Relaxed structures from a DFT study of the (30-32)[1-210] symmetric tilt grain boundary in hcp Re

They can include metastable forms and reference structures, such as a clean host or a free molecule. Learned potentials proposed many of the starting structures, and made any amorphous part.

One form of the boundary (Re64), relaxed in r2SCAN:
64
Lattice="2.7583 0 0 0 14.2129 0 0 0 24.3012" pbc="T T T"
Re 0 12.348 0.235
Re 1.379 0.574 0.302
Re 1.379 3.144 1.11
Re 0 5.51 1.074
Re 1.379 10.565 1.905
Re 0 8.211 1.97
Re 1.379 13.163 2.381
Re 0 1.371 2.672
Re 1.379 6.214 3.247
Re 0 3.944 3.444
Re 1.379 9.2 4.243
Re 0 11.594 4.156
Re 1.379 0.051 4.571
Re 0 7.157 5.268
Re 0 2.094 5.597
Re 1.379 4.487 5.683
Re 1.379 11.051 6.396
Re 0 13.32 6.592
Re 1.379 8.477 7.168
Re 0 6.056 7.458
Re 1.379 1.105 7.869
Re 0 3.459 7.935
Re 0 10.251 8.729
Re 1.379 12.616 8.766
Re 0 7.681 9.537
Re 1.379 5.241 9.605
Re 0 0.275 10.179
Re 1.379 2.632 10.171
Re 1.379 9.489 10.997
Re 0 11.83 10.993
Re 0 4.475 11.819
Re 1.379 6.832 11.811
Re 0 1.865 12.385
Re 1.379 13.639 12.453
Re 0 8.703 13.224
Re 1.379 11.069 13.261
Re 1.379 3.648 14.055
Re 0 6.001 14.121
Re 1.379 1.05 14.532
Re 0 12.842 14.822
Re 1.379 7.999 15.398
Re 0 10.269 15.594
Re 0 2.619 16.307
Re 1.379 5.013 16.393
Re 1.379 14.162 16.722
Re 0 7.056 17.419
Re 0 12.119 17.747
Re 1.379 9.726 17.834
Re 1.379 3.162 18.546
Re 0 0.892 18.743
Re 1.379 5.735 19.318
Re 0 8.157 19.609
Re 1.379 13.108 20.02
Re 0 10.754 20.085
Re 1.379 1.597 20.916
Re 0 3.962 20.88
Re 0 6.532 21.688
Re 1.379 8.971 21.755
Re 1.379 11.581 22.322
Re 0 13.938 22.329
Re 0 2.383 23.144
Re 1.379 4.724 23.148
Re 1.379 7.381 23.962
Re 0 9.738 23.969

One form of the boundary (Re64), relaxed in r2SCAN:
64
Lattice="2.7583 0 0 0 14.2129 0 0 0 24.3886" pbc="T T T"
Re 1.379 2.32 0.421
Re 0 4.728 0.41
Re 0 7.401 1.206
Re 1.379 9.732 1.228
Re 1.379 12.325 1.599
Re 0 0.482 1.949
Re 0 3.191 2.624
Re 1.379 5.546 2.642
Re 1.379 8.36 3.53
Re 0 10.783 3.482
Re 1.379 13.217 3.884
Re 1.379 1.58 4.283
Re 0 6.314 4.793
Re 1.379 4.051 5.018
Re 0 9.212 5.792
Re 1.379 11.55 5.87
Re 0 14.124 5.953
Re 1.379 7.186 6.844
Re 1.379 1.994 7.117
Re 0 4.475 7.261
Re 0 11.05 8.084
Re 1.379 13.387 8.111
Re 0 8.486 8.771
Re 1.379 6.057 9.02
Re 0 1.098 9.426
Re 1.379 3.455 9.451
Re 0 12.612 10.319
Re 1.379 10.259 10.369
Re 1.379 7.674 11.138
Re 0 5.247 11.18
Re 1.379 0.251 11.74
Re 0 2.667 11.658
Re 0 9.485 12.605
Re 1.379 11.893 12.615
Re 1.379 4.481 13.422
Re 0 6.812 13.4
Re 1.379 1.888 13.793
Re 0 13.731 14.143
Re 1.379 8.667 14.837
Re 0 11.022 14.818
Re 0 3.43 15.676
Re 1.379 5.853 15.724
Re 1.379 0.995 16.079
Re 1.379 12.633 16.477
Re 0 7.898 16.988
Re 1.379 10.162 17.212
Re 0 5 17.986
Re 0 0.089 18.147
Re 1.379 2.663 18.064
Re 1.379 7.027 19.038
Re 1.379 12.219 19.312
Re 0 9.737 19.456
Re 1.379 0.826 20.305
Re 0 3.163 20.278
Re 0 5.727 20.965
Re 1.379 8.155 21.214
Re 1.379 10.758 21.645
Re 0 13.115 21.62
Re 0 1.601 22.513
Re 1.379 3.954 22.563
Re 1.379 6.539 23.332
Re 0 8.966 23.375
Re 0 11.546 23.852
Re 1.379 13.962 23.934

One form of the boundary (Re68), relaxed in r2SCAN:
68
Lattice="2.7583 0 0 0 14.2129 0 0 0 25.717" pbc="T T T"
Re 0.59 10.092 0.259
Re 1.956 12.422 0.374
Re 1.95 0.96 1.339
Re 0.587 3.308 1.405
Re 1.995 8.257 1.924
Re 0.616 5.956 2.056
Re 1.966 10.905 2.575
Re 0.571 13.253 2.641
Re 0.577 1.791 3.606
Re 1.969 4.121 3.721
Re 0.619 9.037 4.119
Re 2.01 6.708 4.286
Re 0.561 11.748 4.82
Re 1.935 14.078 4.889
Re 1.962 2.555 5.918
Re 0.609 4.852 6.119
Re 2.007 9.902 6.225
Re 0.659 7.445 6.462
Re 1.858 12.598 7.022
Re 0.41 0.676 7.23
Re 0.69 3.34 8.419
Re 2.069 5.764 8.419
Re 2.069 8.505 8.419
Re 0.69 10.756 8.419
Re 0.969 0.676 9.608
Re 2.279 12.598 9.817
Re 0.72 7.445 10.376
Re 2.131 9.902 10.613
Re 0.771 4.852 10.719
Re 2.175 2.555 10.92
Re 2.202 14.078 11.95
Re 0.818 11.748 12.019
Re 2.128 6.708 12.553
Re 0.76 9.037 12.719
Re 2.168 4.121 13.117
Re 0.802 1.791 13.233
Re 0.808 13.253 14.198
Re 2.171 10.905 14.264
Re 0.763 5.956 14.782
Re 2.142 8.257 14.915
Re 0.792 3.308 15.433
Re 2.187 0.96 15.499
Re 2.181 12.422 16.464
Re 0.789 10.092 16.58
Re 2.139 5.176 16.977
Re 0.749 7.505 17.144
Re 0.823 0.135 17.747
Re 2.197 2.465 17.678
Re 0.796 11.658 18.777
Re 2.15 9.361 18.978
Re 0.752 4.311 19.084
Re 2.099 6.768 19.321
Re 0.9 1.615 19.88
Re 2.348 13.537 20.089
Re 2.069 3.456 21.278
Re 0.69 5.708 21.278
Re 0.69 8.449 21.278
Re 2.069 10.872 21.278
Re 1.79 13.537 22.467
Re 0.479 1.615 22.675
Re 2.038 6.768 23.235
Re 0.628 4.311 23.472
Re 1.988 9.361 23.578
Re 0.583 11.658 23.779
Re 0.556 0.135 24.808
Re 1.94 2.465 24.877
Re 0.63 7.505 25.411
Re 1.998 5.176 25.578

The cleaved cell (Re64), relaxed in r2SCAN:
64
Lattice="2.7583 0 0 0 14.2129 0 0 0 37.3012" pbc="T T F"
Re 2.674 6.165 7.092
Re 1.295 8.429 7.107
Re 1.295 1.221 7.746
Re 2.674 3.573 7.713
Re 2.674 10.335 8.389
Re 1.295 12.715 8.411
Re 2.674 7.624 9.222
Re 1.295 5.332 9.285
Re 2.674 0.325 9.91
Re 1.295 2.655 9.871
Re 2.674 11.906 10.632
Re 1.295 9.581 10.65
Re 2.674 4.552 11.52
Re 1.295 6.88 11.542
Re 2.674 1.928 12.1
Re 1.295 13.689 12.144
Re 2.674 8.766 12.888
Re 1.295 11.113 12.901
Re 1.295 3.704 13.751
Re 2.674 6.054 13.818
Re 1.295 1.097 14.222
Re 2.674 12.887 14.507
Re 1.295 8.084 15.076
Re 2.674 10.331 15.271
Re 2.674 2.659 15.996
Re 1.295 5.038 16.091
Re 1.295 14.203 16.411
Re 2.674 7.086 17.072
Re 1.295 9.796 17.509
Re 2.674 12.18 17.451
Re 1.295 3.189 18.229
Re 2.674 0.919 18.439
Re 1.295 5.766 18.99
Re 2.674 8.201 19.256
Re 1.295 13.148 19.723
Re 2.674 10.802 19.786
Re 1.295 1.613 20.616
Re 2.674 3.982 20.554
Re 2.674 6.549 21.33
Re 1.295 9.008 21.396
Re 1.295 11.629 22.04
Re 2.674 13.977 22.038
Re 2.674 2.396 22.83
Re 1.295 4.756 22.824
Re 1.295 7.401 23.565
Re 2.674 9.789 23.594
Re 1.295 0.562 24.333
Re 2.674 12.425 24.318
Re 1.295 3.194 25.08
Re 2.674 5.584 25.07
Re 2.674 8.221 25.807
Re 1.295 10.609 25.796
Re 2.674 1.394 26.591
Re 1.295 13.262 26.598
Re 2.674 4.02 27.309
Re 1.295 6.338 27.35
Re 1.295 9.007 28.031
Re 2.674 11.322 28.079
Re 1.295 2.193 28.809
Re 2.674 14.031 28.859
Re 1.295 4.865 29.484
Re 2.674 7.226 29.526
Re 2.674 9.856 30.209
Re 1.295 12.138 30.176

The cleaved cell (Re64), relaxed in r2SCAN:
64
Lattice="2.7583 0 0 0 14.2129 0 0 0 37.3012" pbc="T T F"
Re 0.002 11.806 7.067
Re 1.382 14.141 7.078
Re 1.382 9.418 7.351
Re 0.002 7.047 7.837
Re 0.002 1.979 8.384
Re 1.382 4.436 8.428
Re 1.382 11.117 9.244
Re 0.002 13.441 9.19
Re 1.382 8.415 9.838
Re 0.002 6.065 10.084
Re 1.382 1.116 10.62
Re 0.002 3.46 10.621
Re 0.002 10.223 11.421
Re 1.382 12.68 11.477
Re 0.002 7.67 12.219
Re 1.382 5.248 12.27
Re 0.002 0.278 12.91
Re 1.382 2.647 12.881
Re 1.382 9.48 13.696
Re 0.002 11.832 13.685
Re 0.002 4.476 14.496
Re 1.382 6.828 14.488
Re 0.002 1.877 15.099
Re 1.382 13.629 15.167
Re 0.002 8.695 15.917
Re 1.382 11.061 15.958
Re 1.382 3.653 16.736
Re 0.002 6.004 16.806
Re 1.382 1.055 17.237
Re 0.002 12.832 17.524
Re 1.382 7.994 18.09
Re 0.002 10.262 18.297
Re 0.002 2.638 18.995
Re 1.382 5.022 19.078
Re 1.382 14.154 19.42
Re 0.002 7.052 20.113
Re 1.382 9.735 20.537
Re 0.002 12.119 20.454
Re 1.382 3.156 21.23
Re 0.002 0.88 21.437
Re 1.382 5.728 22.012
Re 0.002 8.162 22.296
Re 1.382 13.104 22.732
Re 0.002 10.75 22.8
Re 1.382 1.586 23.604
Re 0.002 3.952 23.578
Re 0.002 6.538 24.378
Re 1.382 8.96 24.46
Re 0.002 13.939 25.025
Re 1.382 11.576 25.051
Re 0.002 2.378 25.814
Re 1.382 4.737 25.814
Re 1.382 7.405 26.656
Re 0.002 9.777 26.654
Re 1.382 0.485 27.326
Re 0.002 12.398 27.286
Re 1.382 3.144 28.048
Re 0.002 5.455 28.111
Re 0.002 8.182 28.912
Re 1.382 10.577 28.853
Re 0.002 1.354 29.519
Re 1.382 13.221 29.469
Re 0.002 3.984 30.234
Re 1.382 6.269 30.204
